Relaxed structures from a DFT study of these cases:
- tetrakis(dimethylamido)molybdenum adsorbed on a full inhibitor layer of butanethiol (bound by BuSH → C4H9S* + ½ H2; 5.9 per nm²) on bare Mo(110)
- the reaction Mo(NMe2)4 → C8H23MoN4* + H* (by C-H scission; Mo(NMe2)4 = tetrakis(dimethylamido)molybdenum) at a full inhibitor layer of butanethiol (bound by BuSH → C4H9S* + ½ H2; 5.9 per nm²) on bare Mo(110)
- the reaction [C4H9S]* + Mo(NMe2)4 → NMe2* + [C4H9S]Mo(NMe2)3 (Mo(NMe2)4 = tetrakis(dimethylamido)molybdenum) at a full inhibitor layer of butanethiol (bound by BuSH → C4H9S* + ½ H2; 5.9 per nm²) on bare Mo(110)
- the reaction Mo(NMe2)4 → Mo(NMe2)3* + NMe2* (Mo(NMe2)4 = tetrakis(dimethylamido)molybdenum) at a full inhibitor layer of butanethiol (bound by BuSH → C4H9S* + ½ H2; 5.9 per nm²) on bare Mo(110)
- tetrakis(dimethylamido)molybdenum adsorbed on a full inhibitor layer of butanethiol (bound by BuSH → C4H9S* + ½ H2; 5.9 per nm²), less one molecule per cell, on bare Mo(110)
- the reaction Mo(NMe2)4 → C8H23MoN4* + H* (by C-H scission; Mo(NMe2)4 = tetrakis(dimethylamido)molybdenum) at a full inhibitor layer of butanethiol (bound by BuSH → C4H9S* + ½ H2; 5.9 per nm²), less one molecule per cell, on bare Mo(110)
- the reaction Mo(NMe2)4 → Mo(NMe2)3* + NMe2* (Mo(NMe2)4 = tetrakis(dimethylamido)molybdenum) at a full inhibitor layer of butanethiol (bound by BuSH → C4H9S* + ½ H2; 5.9 per nm²), less one molecule per cell, on bare Mo(110)
- the reaction [C4H9S]* + Mo(NMe2)4 → NMe2* + [C4H9S]Mo(NMe2)3 (Mo(NMe2)4 = tetrakis(dimethylamido)molybdenum) at a full inhibitor layer of butanethiol (bound by BuSH → C4H9S* + ½ H2; 5.9 per nm²), less one molecule per cell, on bare Mo(110)

They can include metastable forms and reference structures, such as a clean host or a free molecule. Learned potentials proposed many of the starting structures, and made any amorphous part.

A slab (C32H72Mo88S8), relaxed in r2SCAN+rVV10 with the first 44 atoms held:
200
Lattice="12.9631 0 0 -6.1003 11.8623 0 0 0 27.5" pbc="T T F"
Mo 6.482 0 6
Mo 9.15 0.539 6
Mo 11.819 1.078 6
Mo 1.525 1.618 6
Mo 4.194 2.157 6
Mo 6.863 2.696 6
Mo 9.532 3.235 6
Mo -0.762 3.774 6
Mo 1.906 4.314 6
Mo 4.575 4.853 6
Mo 7.244 5.392 6
Mo -3.05 5.931 6
Mo -0.381 6.47 6
Mo 2.288 7.01 6
Mo 4.957 7.549 6
Mo 7.625 8.088 6
Mo -2.669 8.627 6
Mo 0 9.166 6
Mo 2.669 9.706 6
Mo 5.338 10.245 6
Mo -4.957 10.784 6
Mo -2.288 11.323 6
Mo 0 0 8.223
Mo 2.669 0.539 8.223
Mo 5.338 1.078 8.223
Mo 8.007 1.618 8.223
Mo 10.676 2.157 8.223
Mo 0.381 2.696 8.223
Mo 3.05 3.235 8.223
Mo 5.719 3.774 8.223
Mo 8.388 4.314 8.223
Mo -1.906 4.853 8.223
Mo 0.763 5.392 8.223
Mo 3.431 5.931 8.223
Mo 6.1 6.47 8.223
Mo 8.769 7.01 8.223
Mo -1.525 7.549 8.223
Mo 1.144 8.088 8.223
Mo 3.813 8.627 8.223
Mo 6.482 9.166 8.223
Mo -3.813 9.706 8.223
Mo -1.144 10.245 8.223
Mo 1.525 10.784 8.223
Mo 4.194 11.323 8.223
Mo 4.193 2.165 10.442
Mo 6.846 2.71 10.441
Mo 1.878 4.338 10.431
Mo 7.252 5.386 10.427
Mo -3.054 5.956 10.438
Mo 2.298 6.996 10.433
Mo 4.959 7.544 10.449
Mo 7.613 8.099 10.44
Mo 0.006 9.169 10.449
Mo 5.353 10.236 10.435
Mo -2.301 11.338 10.421
Mo 9.145 0.527 10.47
Mo 11.818 1.086 10.459
Mo 1.535 1.622 10.453
Mo 9.54 3.232 10.51
Mo -0.778 3.758 10.459
Mo 4.56 4.855 10.453
Mo -0.399 6.463 10.492
Mo -2.655 8.629 10.453
Mo 2.662 9.713 10.451
Mo -4.952 10.793 10.471
Mo 0.422 11.85 10.459
Mo 5.321 1.064 12.556
Mo 0.414 2.693 12.597
Mo 3.075 3.272 12.63
Mo 5.741 3.785 12.631
Mo 8.388 4.325 12.613
Mo 0.832 5.411 12.604
Mo 3.411 5.906 12.637
Mo 6.128 6.485 12.609
Mo 8.729 6.999 12.591
Mo 1.147 8.039 12.591
Mo 3.854 8.634 12.578
Mo 6.487 9.178 12.618
Mo -3.79 9.739 12.617
Mo -1.198 10.253 12.589
Mo 4.217 11.303 12.587
Mo -6.073 11.861 12.63
Mo 2.659 0.54 12.654
Mo 10.677 2.143 12.676
Mo -1.924 4.876 12.736
Mo -1.505 7.561 12.703
Mo 7.98 1.64 12.758
Mo 1.482 10.739 12.766
S 3.948 1.848 14.345
S 8.928 0.141 14.389
S -1.046 3.377 14.427
S 4.596 7.195 14.39
S 0.125 9.306 14.373
S 7.224 3.334 14.536
S -2.835 6.473 14.486
S -5.296 10.341 14.484
H 7.164 8.315 15.688
H 3.769 4.69 15.818
H -2.478 8.427 15.808
H 1.442 2.103 15.865
H 8.927 4.286 15.946
C 6.949 9.363 15.92
H 5.867 9.517 15.872
H 5.393 0.097 15.971
H 7.464 5.255 15.952
C -2.295 7.371 16.027
C 4.322 1.893 16.149
C 7.846 4.234 16.052
C 4.046 6.775 16.111
H 2.973 6.963 16.1
H -1.219 7.2 16.092
C 8.815 0.509 16.19
H 12.128 1.131 16.23
H 5.2 2.539 16.208
H 10.403 2.978 16.221
C -1.625 3.536 16.196
C 0.237 9.59 16.213
H 9.191 1.53 16.278
H -1.842 4.597 16.301
H 5.392 5.126 16.3
H 0.68 10.58 16.309
H 7.747 0.53 16.42
H 1.548 0.471 16.497
C 4.337 5.342 16.49
H -2.345 11.716 16.524
C 4.633 0.501 16.645
H 3.486 2.375 16.644
H 2.073 8.587 16.595
H -0.796 9.638 16.564
C 1.218 1.481 16.735
H 4.542 7.499 16.765
H 0.672 7.561 16.804
H 4.534 11.406 16.787
C 1.05 8.576 16.976
H 3.101 10.418 17.012
C -0.26 1.57 17.054
C 3.484 11.44 17.097
C -0.669 3.038 17.249
H 8.889 7.147 17.211
H -4.348 9.698 17.237
H 7.568 2.483 17.268
C 7.427 3.563 17.348
H 0.225 3.671 17.255
C -3.007 6.909 17.28
C 7.521 9.786 17.257
H -2.944 5.822 17.366
H 7.298 10.841 17.433
H 6.357 3.71 17.517
H 1.798 1.845 17.586
C 3.989 5.041 17.949
H -0.495 0.986 17.95
C 5.123 0.458 18.092
H 4.1 3.964 18.118
H 2.93 5.265 18.121
H 5.969 1.145 18.21
H -1.155 3.185 18.222
H 7.195 7.912 18.285
H -0.587 11.318 18.299
H 9.263 3.874 18.425
H 5.863 9.038 18.398
C 6.957 8.973 18.419
C 9.477 0.071 18.539
H -1.314 7.365 18.506
C -2.397 7.529 18.534
H -2.539 8.617 18.515
C 1.049 8.892 18.471
H 9.856 1.1 18.588
C 8.192 4.063 18.568
H 8.088 5.15 18.648
H 1.541 9.857 18.631
H 8.417 0.128 18.818
H 5.909 5.577 18.801
H 0.019 9.023 18.815
H 4.727 6.87 18.887
H 3.191 0.122 19.018
H 3.684 1.814 19.01
C 4.849 5.788 18.962
H 2.762 7.664 18.963
C 4.05 0.79 19.122
H 1.216 6.859 19.204
C 1.735 7.817 19.299
H 5.196 11.055 19.298
H 3.777 10.031 19.503
C 4.131 11.065 19.532
H 7.867 2.319 19.813
C -2.951 6.944 19.827
H -4.397 9.385 19.814
C 7.478 9.463 19.764
C 7.716 3.4 19.853
H -2.715 5.879 19.899
H 8.926 7.044 19.879
H 7.223 10.514 19.922
H 6.65 3.579 20.011
H 4.6 5.501 19.985
H 4.435 0.689 20.139
H 1.764 8.079 20.359
H 7.062 8.889 20.595
H 4.016 11.429 20.555
H 8.252 3.782 20.725
H -2.529 7.44 20.703

A slab (C40H96Mo89N4S8), relaxed in r2SCAN+rVV10 with the first 44 atoms held:
237
Lattice="12.9631 0 0 -6.1003 11.8623 0 0 0 32.5" pbc="T T F"
Mo 6.482 0 6
Mo 9.15 0.539 6
Mo 11.819 1.078 6
Mo 1.525 1.618 6
Mo 4.194 2.157 6
Mo 6.863 2.696 6
Mo 9.532 3.235 6
Mo -0.762 3.774 6
Mo 1.906 4.314 6
Mo 4.575 4.853 6
Mo 7.244 5.392 6
Mo -3.05 5.931 6
Mo -0.381 6.47 6
Mo 2.288 7.01 6
Mo 4.957 7.549 6
Mo 7.625 8.088 6
Mo -2.669 8.627 6
Mo 0 9.166 6
Mo 2.669 9.706 6
Mo 5.338 10.245 6
Mo -4.957 10.784 6
Mo -2.288 11.323 6
Mo 0 0 8.223
Mo 2.669 0.539 8.223
Mo 5.338 1.078 8.223
Mo 8.007 1.618 8.223
Mo 10.676 2.157 8.223
Mo 0.381 2.696 8.223
Mo 3.05 3.235 8.223
Mo 5.719 3.774 8.223
Mo 8.388 4.314 8.223
Mo -1.906 4.853 8.223
Mo 0.763 5.392 8.223
Mo 3.431 5.931 8.223
Mo 6.1 6.47 8.223
Mo 8.769 7.01 8.223
Mo -1.525 7.549 8.223
Mo 1.144 8.088 8.223
Mo 3.813 8.627 8.223
Mo 6.482 9.166 8.223
Mo -3.813 9.706 8.223
Mo -1.144 10.245 8.223
Mo 1.525 10.784 8.223
Mo 4.194 11.323 8.223
Mo 11.808 1.088 10.446
Mo 4.195 2.157 10.445
Mo 6.85 2.708 10.435
Mo -0.774 3.763 10.45
Mo 1.882 4.337 10.433
Mo 7.254 5.391 10.424
Mo -3.048 5.955 10.441
Mo 2.302 6.996 10.435
Mo 7.611 8.095 10.437
Mo -2.655 8.622 10.45
Mo 0.005 9.166 10.445
Mo 5.344 10.242 10.447
Mo -2.303 11.341 10.414
Mo 9.142 0.527 10.482
Mo 1.534 1.624 10.456
Mo 9.538 3.236 10.505
Mo 4.562 4.862 10.453
Mo -0.399 6.464 10.489
Mo 4.958 7.548 10.457
Mo 2.672 9.707 10.469
Mo -4.957 10.787 10.458
Mo 0.422 11.854 10.466
Mo 2.636 0.52 12.64
Mo 5.309 1.071 12.572
Mo 0.405 2.665 12.578
Mo 5.759 3.795 12.594
Mo 8.391 4.325 12.617
Mo 0.823 5.382 12.609
Mo 3.437 5.917 12.649
Mo 6.13 6.496 12.625
Mo 8.737 6.995 12.598
Mo 1.161 8.04 12.57
Mo 3.852 8.63 12.611
Mo 6.475 9.17 12.618
Mo -3.793 9.725 12.598
Mo -1.201 10.256 12.567
Mo 4.208 11.319 12.616
Mo -6.092 11.849 12.62
Mo 10.702 2.163 12.653
Mo 3.077 3.248 12.685
Mo -1.911 4.875 12.726
Mo -1.493 7.56 12.723
Mo 8 1.629 12.753
Mo 1.466 10.734 12.765
H 2.42 4.763 13.799
S 0.064 9.254 14.338
S 8.851 0.123 14.443
S 3.883 1.748 14.366
S -1.017 3.419 14.445
S -5.294 10.374 14.433
S 7.166 3.337 14.52
S -2.835 6.471 14.506
S 4.638 7.104 14.474
H 10.084 2.77 15.727
H 11.958 0.792 15.754
H -2.565 8.429 15.841
H 6.903 8.54 15.783
H 1.432 0.676 15.943
H 1.036 2.376 15.877
H 4.453 5.188 15.9
H 7.256 5.311 15.854
C 7.645 4.305 16.037
H 8.731 4.368 16.036
C 6.937 9.617 15.971
H 5.91 9.994 16.017
C 11.017 3.224 16.06
C 4.223 6.241 16.088
C -2.395 7.376 16.082
C 8.506 0.553 16.217
C 4.035 2.02 16.172
H 3.141 6.341 16.208
H -1.326 7.208 16.229
C 0.163 9.558 16.159
H 0.511 10.586 16.237
H 7.419 0.498 16.32
H 8.777 1.606 16.293
H 4.884 2.701 16.259
H -2.16 4.251 16.365
C 0.913 1.472 16.475
H 3.13 2.541 16.474
H 2.101 8.708 16.508
H -0.861 9.519 16.538
H 3.483 0.012 16.711
H 5.209 0.3 16.661
C -0.557 1.167 16.684
H 0.793 7.577 16.747
H 1.326 4.625 16.823
C 1.083 8.622 16.909
C 4.256 0.748 16.96
H 4.221 11.66 17.048
H 6.057 6.729 17.106
H 8.695 7.08 17.095
H -4.238 9.507 17.138
C 11.666 2.415 17.165
C 7.732 9.956 17.216
H 2.88 10.55 17.193
H 7.209 2.596 17.285
C 7.116 3.686 17.32
C 4.976 6.802 17.281
C -3.199 6.927 17.286
H -5.07 11.032 17.278
C 3.15 11.607 17.253
H 12.301 0.369 17.427
H 1.399 1.639 17.442
H 6.047 3.893 17.411
H 9.895 5.851 17.436
H 4.758 7.873 17.375
H -0.594 3.032 17.733
C 1.756 4.507 17.815
H 10.865 2.148 17.865
H 2.718 4.033 17.941
H -0.758 5.107 17.855
C 1.05 8.986 18.393
H 5.966 9.786 18.418
C 4.251 1.018 18.461
H 8.911 3.983 18.462
H 4.889 5.029 18.499
H -0.009 6.599 18.47
H 7.016 8.396 18.517
H -3.013 8.724 18.463
C 7.021 9.488 18.482
H 1.203 10.065 18.481
C 7.84 4.207 18.556
H 7.763 5.297 18.582
C 4.612 6.085 18.582
C -2.781 7.66 18.56
C 8.968 0.291 18.654
H 9.133 1.375 18.652
H 3.298 1.486 18.736
H 5.029 1.752 18.704
C -0.191 5.546 18.681
H 3.528 6.088 18.693
H -1.695 7.612 18.658
H 3.081 8.41 18.829
H 0.043 8.808 18.787
H 7.905 0.162 18.892
N 1.068 4.842 18.902
H -2.415 10.877 19.044
H -0.677 11.16 19.063
C 2.081 8.271 19.244
H 1.895 7.199 19.309
C -1.645 11.615 19.281
H -0.408 1.393 19.547
H 4.791 11.693 19.532
H -0.824 5.491 19.583
H -5.334 11.149 19.72
C 3.731 11.515 19.732
H 6.34 6.599 19.807
C 5.25 6.676 19.832
C -3.422 7.105 19.824
H 8.454 7.186 19.788
C 7.619 10.058 19.759
H 3.581 10.435 19.772
H 7.399 2.534 19.868
C 7.304 3.623 19.855
H 4.997 7.733 19.948
H -4.314 9.729 19.908
H 6.248 3.865 19.986
H 9.786 6.047 19.959
H 10.619 2.937 20.211
H 3.792 3.558 20.174
H 2.085 8.666 20.262
H 1.111 1.579 20.439
H -1.69 11.812 20.355
C 0.022 1.647 20.527
H 7.046 9.758 20.64
H 9.608 0.061 20.72
H 7.843 4.016 20.722
H 4.906 6.151 20.727
H -3.082 7.645 20.711
Mo 0.962 4.401 20.833
N -0.366 2.97 20.976
H -0.308 0.878 21.241
C 11.172 3.094 21.154
C 3.744 3.261 21.222
H 3.955 2.183 21.289
H -2.04 4.086 21.535
H -0.363 7.762 21.537
H -1.292 6.258 21.709
N 2.449 3.592 21.768
H 4.55 3.78 21.766
H 10.797 2.35 21.872
N 0.774 6.018 21.942
C -0.426 6.805 22.084
H 2.083 7.681 22.148
H 2.822 6.095 22.413
C 1.913 6.677 22.56
H -0.617 7.049 23.14
C 2.341 3.235 23.172
H 2.486 2.155 23.321
H 1.355 3.502 23.554
H 1.746 6.796 23.641
H 3.097 3.755 23.778

A slab (C40H96Mo89N4S8, net moment 1 μB), relaxed in r2SCAN+rVV10 with the first 44 atoms held:
237
Lattice="12.9631 0 0 -6.1003 11.8623 0 0 0 32.5" pbc="T T F"
Mo 6.482 0 6
Mo 9.15 0.539 6
Mo 11.819 1.078 6
Mo 1.525 1.618 6
Mo 4.194 2.157 6
Mo 6.863 2.696 6
Mo 9.532 3.235 6
Mo -0.762 3.774 6
Mo 1.906 4.314 6
Mo 4.575 4.853 6
Mo 7.244 5.392 6
Mo -3.05 5.931 6
Mo -0.381 6.47 6
Mo 2.288 7.01 6
Mo 4.957 7.549 6
Mo 7.625 8.088 6
Mo -2.669 8.627 6
Mo 0 9.166 6
Mo 2.669 9.706 6
Mo 5.338 10.245 6
Mo -4.957 10.784 6
Mo -2.288 11.323 6
Mo 0 0 8.223
Mo 2.669 0.539 8.223
Mo 5.338 1.078 8.223
Mo 8.007 1.618 8.223
Mo 10.676 2.157 8.223
Mo 0.381 2.696 8.223
Mo 3.05 3.235 8.223
Mo 5.719 3.774 8.223
Mo 8.388 4.314 8.223
Mo -1.906 4.853 8.223
Mo 0.763 5.392 8.223
Mo 3.431 5.931 8.223
Mo 6.1 6.47 8.223
Mo 8.769 7.01 8.223
Mo -1.525 7.549 8.223
Mo 1.144 8.088 8.223
Mo 3.813 8.627 8.223
Mo 6.482 9.166 8.223
Mo -3.813 9.706 8.223
Mo -1.144 10.245 8.223
Mo 1.525 10.784 8.223
Mo 4.194 11.323 8.223
Mo 11.812 1.089 10.447
Mo 1.544 1.618 10.446
Mo 4.194 2.159 10.45
Mo 6.846 2.705 10.441
Mo -0.776 3.756 10.449
Mo 1.878 4.336 10.439
Mo 7.257 5.392 10.422
Mo -3.052 5.955 10.435
Mo 2.301 6.992 10.434
Mo 7.614 8.098 10.438
Mo -2.652 8.624 10.445
Mo 0.007 9.166 10.443
Mo 5.351 10.238 10.44
Mo -2.299 11.341 10.418
Mo 9.145 0.52 10.47
Mo 9.53 3.233 10.508
Mo 4.568 4.859 10.462
Mo -0.403 6.46 10.494
Mo 4.959 7.55 10.458
Mo 2.672 9.705 10.471
Mo -4.953 10.794 10.46
Mo 0.421 11.854 10.469
Mo 0.006 0.006 12.62
Mo 2.632 0.537 12.65
Mo 5.3 1.071 12.583
Mo 0.378 2.676 12.58
Mo 5.756 3.806 12.599
Mo 8.394 4.33 12.608
Mo 0.825 5.389 12.62
Mo 6.133 6.502 12.623
Mo 8.734 7.005 12.59
Mo 1.15 8.037 12.576
Mo 3.852 8.632 12.605
Mo 6.48 9.182 12.619
Mo -3.793 9.736 12.596
Mo -1.207 10.261 12.571
Mo 4.207 11.317 12.606
Mo 10.647 2.144 12.66
Mo 3.074 3.257 12.692
Mo -1.916 4.892 12.739
Mo 3.434 5.923 12.651
Mo -1.496 7.568 12.708
Mo 7.974 1.63 12.775
Mo 1.458 10.725 12.766
H 2.42 4.779 13.807
S 0.07 9.269 14.349
S 8.878 0.094 14.404
S 3.902 1.787 14.389
S -1.025 3.378 14.386
S -5.268 10.393 14.433
S 7.245 3.275 14.509
S -2.836 6.452 14.484
S 4.653 7.09 14.473
H 12.108 0.962 15.762
H 4.441 5.121 15.822
H -2.458 8.383 15.819
H 7.131 8.489 15.774
H 1.235 2.397 15.883
H 7.992 5.073 15.9
H 9.12 3.714 15.954
C 8.064 3.989 16.024
C -2.303 7.323 16.041
C 7.059 9.562 15.976
H 6 9.833 16.043
C 4.306 6.177 16.072
H -1.232 7.131 16.139
C 8.723 0.52 16.188
H 1.541 0.712 16.175
H 9.091 1.544 16.243
C 4.149 2.099 16.188
H 5.003 2.778 16.212
C -0.941 3.8 16.195
C 0.232 9.55 16.179
H 0.064 4.202 16.332
H -1.663 4.605 16.335
H 3.248 6.354 16.289
H 0.608 10.569 16.264
H 7.648 0.54 16.388
H 2.151 8.626 16.394
H 3.265 2.632 16.538
H 5.375 0.412 16.637
C 1.029 1.583 16.582
H -0.779 9.523 16.593
C -0.461 1.347 16.711
H 0.817 7.54 16.69
H 3.659 0.079 16.751
H 6.251 6.471 16.938
C 1.159 8.569 16.859
H 4.432 11.464 16.863
C 4.422 0.835 16.973
H 10.672 2.414 17.109
C -1.216 2.613 17.1
H 8.827 7.056 17.132
H -4.076 9.701 17.09
H 3.017 10.457 17.071
C 3.376 11.487 17.144
C 5.199 6.628 17.21
C 7.832 9.968 17.214
H 7.366 2.426 17.338
C 7.417 3.518 17.312
H 6.383 3.871 17.335
C -3.062 6.883 17.275
H 5.083 7.71 17.348
H -5.16 11.051 17.331
H -2.941 5.805 17.419
H 12.307 0.58 17.468
H 1.466 1.84 17.551
H 1.813 4.738 17.618
H -0.941 2.9 18.126
H 0.203 6.122 18.333
H 5.134 4.849 18.432
H 7.429 8.246 18.443
H -2.795 8.679 18.431
C 1.247 8.87 18.355
C 4.465 1.097 18.477
H 9.207 3.748 18.487
C 4.882 5.91 18.523
C -2.563 7.614 18.519
H -1.472 7.554 18.539
C 7.259 9.325 18.471
H 6.171 9.452 18.462
H 1.461 9.935 18.487
C 9.323 0.145 18.574
H 9.66 1.188 18.612
C 8.145 4.019 18.555
C 1.863 4.263 18.593
H 8.114 5.112 18.571
H 3.283 8.198 18.591
H 5.174 1.908 18.685
H 3.804 5.927 18.686
H 8.257 0.169 18.834
H 3.483 1.454 18.809
H 2.667 3.577 18.818
H 0.269 8.709 18.82
H -0.955 4.906 18.878
H 2.086 6.985 19.025
H -0.252 11.371 18.989
C 2.309 8.052 19.064
H -1.946 10.901 19.073
C -0.084 5.495 19.182
C -1.249 11.72 19.27
H 5.056 11.188 19.38
N 1.027 4.634 19.586
H 6.671 6.456 19.635
H 3.651 10.156 19.619
C 3.988 11.192 19.604
C 5.585 6.51 19.734
H -0.597 1.196 19.826
C 7.559 3.469 19.849
C -3.121 7.065 19.826
H -4.064 9.8 19.824
C 7.816 9.922 19.755
H -5.357 10.992 19.793
H 7.63 2.379 19.88
H 6.504 3.737 19.946
H -2.9 6 19.93
H 8.758 7.182 19.878
H 5.319 7.563 19.858
H -0.376 6.136 20.015
H 2.403 8.335 20.114
H 4.852 0.046 20.346
H 10.629 2.856 20.373
H 7.373 9.46 20.641
H 3.863 11.603 20.608
H 8.082 3.864 20.723
H 5.315 5.988 20.654
H -2.695 7.582 20.688
H 3.837 4.254 20.752
H 0.839 1.093 20.866
C -0.235 1.294 20.861
H 4.54 2.668 21.107
N -0.49 2.614 21.403
C 11.06 2.944 21.383
Mo 0.959 3.911 21.428
H 12.231 0.514 21.454
C 3.927 3.483 21.521
H 1.533 6.85 21.54
H 10.905 3.966 21.737
N 2.613 3 21.896
H 10.49 2.266 22.035
H 4.479 3.905 22.375
H 3.227 1.086 22.542
C 1.058 6.722 22.514
N 0.523 5.378 22.63
H 0.26 7.475 22.608
C 2.692 1.97 22.919
H 1.689 1.655 23.214
H 1.802 6.942 23.294
H 3.224 2.318 23.816
C -0.085 5.158 23.931
H -0.465 4.137 24.001
H -0.929 5.845 24.09
H 0.626 5.321 24.755
